Relaxed structures: Cs2LiMnH6

The amount of O in Cs2LiMnH6 was varied, by putting it in place of one H atom in cells of 30, 20 and 10 atoms. In each cell the atoms and the lattice relaxed.

Cs2LiMnH6 (P-3m1), spin-polarized, relaxed in rSCAN (VASP):
{"group": "P-3m1", "cell": {"a": 6.196, "c": 4.893}, "sites": [["Cs", "2d", "1/3", "2/3", 0.2338], ["H", "6i", 0.1251, 0.2502, 0.7026], ["Li", "1a", 0, 0, 0], ["Mn", "1b", 0, 0, 0.5]]}

O substituting for H in Cs2LiMnH6 (P-3m1), 5.56% O, spin-polarized, relaxed in r2SCAN (VASP):
30
Lattice="6.2575 -0.0498 4.9439 -3.1351 5.3728 4.899 -3.0665 -5.3535 4.9205" pbc="T T T"
Mn 0.005 -0.027 2.487
H -1.176 -0.684 3.468
H 1.163 -0.693 3.492
H 0.003 1.31 3.482
Li -0.012 -0.026 4.93
Li -2.924 5.247 4.941
Cs -0.088 3.561 5.933
Cs 3.136 -1.747 6.07
Cs -3.122 -1.764 6.234
H -1.877 -4.697 6.447
H 0.03 -1.345 6.401
H 5.131 0.595 6.402
H -1.145 0.658 6.395
H 1.184 0.676 6.37
H -3.139 3.989 6.41
Mn 0.034 0.008 7.38
H 3.095 -4.05 8.301
H 1.894 4.722 8.271
H -1.114 -0.664 8.39
H 1.197 -0.661 8.378
H 0.026 1.357 8.372
O -4.919 -0.73 8.46
Cs 0.033 -3.578 8.695
Cs -3.133 1.742 8.682
Cs 3.185 1.787 8.682
Li 0.02 0.022 9.795
H -0.001 -1.319 11.219
H 1.149 0.678 11.241
H -1.065 0.625 11.324
Mn 0.106 -0.063 12.316

O substituting for H in Cs2LiMnH6 (P-3m1), 5.56% O, spin-polarized, relaxed in PBEsol (VASP):
30
Lattice="6.1385 -0.042 4.9217 -3.0757 5.2808 4.8849 -3.0174 -5.2638 4.9026" pbc="T T T"
Mn 0.009 -0.025 2.476
H -1.159 -0.676 3.463
H 1.163 -0.674 3.484
H -0.001 1.299 3.476
Li -0.012 -0.025 4.917
Li -2.906 5.189 4.896
Cs -0.073 3.523 5.908
Cs 3.08 -1.741 6.062
Cs -3.086 -1.73 6.217
H 1.163 0.669 6.344
H -1.845 -4.606 6.412
H 0.032 -1.34 6.37
H -1.134 0.64 6.363
H 5.029 0.598 6.368
H -3.076 3.913 6.382
Mn 0.03 -0.002 7.358
H 1.837 4.639 8.25
H 3.026 -3.956 8.272
H 0.014 1.335 8.343
O -4.804 -0.737 8.429
H -1.109 -0.661 8.369
H 1.186 -0.656 8.358
Cs 0.05 -3.527 8.643
Cs -3.094 1.706 8.633
Cs 3.111 1.785 8.628
Li 0.022 0.025 9.793
H -0.029 -1.317 11.179
H 1.134 0.703 11.208
H -1.079 0.629 11.294
Mn 0.102 -0.063 12.276

O substituting for H in Cs2LiMnH6 (P-3m1), 8.33% O, spin-polarized, relaxed in r2SCAN (VASP):
20
Lattice="6.2553 -0.057 0.0305 -3.177 5.3888 -0.0305 0.0485 -0.028 9.8468" pbc="T T T"
Cs -0.107 3.616 1.237
H 1.139 0.68 1.391
H 3.059 4.006 1.391
H 5.178 0.565 1.554
Mn -3.058 5.32 2.457
H -0.017 1.308 3.38
H 1.937 4.693 3.38
O -1.818 4.604 3.535
Cs 3.172 1.723 3.829
Li -2.919 5.24 4.929
Cs -0.057 3.587 5.986
H 5.119 0.599 6.388
H 1.179 0.675 6.436
H 3.083 3.973 6.436
Mn 6.245 -0.051 7.427
H -0.032 1.357 8.385
H -2.036 4.73 8.384
H 1.888 4.681 8.385
Cs 3.102 1.764 8.637
Li 6.237 -0.046 9.845

O substituting for H in Cs2LiMnH6 (P-3m1), 8.33% O, spin-polarized, relaxed in PBEsol (VASP):
20
Lattice="6.1503 -0.0498 0.0209 -3.1182 5.3014 -0.0209 0.0329 -0.019 9.8093" pbc="T T T"
Li 6.088 -0.014 0.023
Cs -0.082 3.549 1.288
H 1.143 0.689 1.386
H 3.007 3.917 1.386
H 5.082 0.567 1.558
Mn -2.981 5.222 2.462
H -0.02 1.299 3.369
H 1.897 4.62 3.369
O -1.751 4.512 3.543
Cs 3.123 1.698 3.742
Li -2.905 5.178 4.892
Cs -0.072 3.543 5.924
H 5.011 0.608 6.335
H 1.149 0.677 6.411
H 3.02 3.918 6.411
Mn 6.117 -0.03 7.39
H -0.05 1.353 8.36
H 1.835 4.618 8.36
H -2.007 4.66 8.354
Cs 3.03 1.751 8.626

O substituting for H in Cs2LiMnH6 (P-3m1), 16.7% O, spin-polarized, relaxed in r2SCAN (VASP):
10
Lattice="-0.031 0.0179 -4.9597 3.2636 -5.394 0.0392 -6.3031 0.1294 -0.0392" pbc="T T T"
Li -6.177 0.057 -4.991
Cs -3.299 -1.605 -3.805
H -1.939 -4.536 -3.497
H -0.081 -1.318 -3.497
H 2.158 -4.756 -3.422
Mn -6.253 0.101 -2.477
H -3.159 -3.915 -1.552
H -1.229 -0.572 -1.552
O -5.024 -0.609 -1.379
Cs 0.068 -3.549 -1.183

O substituting for H in Cs2LiMnH6 (P-3m1), 16.7% O, spin-polarized, relaxed in PBEsol (VASP):
10
Lattice="-0.0112 0.0065 -4.9333 3.195 -5.3103 0.0143 -6.1964 0.1118 -0.0143" pbc="T T T"
Cs -3.223 -1.605 -3.75
H -1.891 -4.461 -3.485
H -0.084 -1.33 -3.485
H 2.113 -4.686 -3.417
Mn -6.118 0.066 -2.443
H -3.131 -3.867 -1.555
H -1.218 -0.554 -1.555
O -4.903 -0.635 -1.343
Cs 0.064 -3.503 -1.183
Li -6.059 0.033 -0.014

O substituting for H in Cs2LiMnH6 (P-3m1), 16.7% O, spin-polarized, relaxed in rSCAN (VASP):
10
Lattice="-0.025 0.0144 -4.9567 3.2613 -5.3882 0.0315 -6.297 0.1303 -0.0315" pbc="T T T"
Cs -3.295 -1.603 -3.792
H -1.934 -4.527 -3.496
H -0.082 -1.32 -3.496
H 2.161 -4.753 -3.426
Mn -6.241 0.098 -2.47
H -3.155 -3.914 -1.554
H -1.224 -0.568 -1.554
O -5.011 -0.612 -1.373
Cs 0.071 -3.546 -1.177
Li -6.139 0.039 -0.031
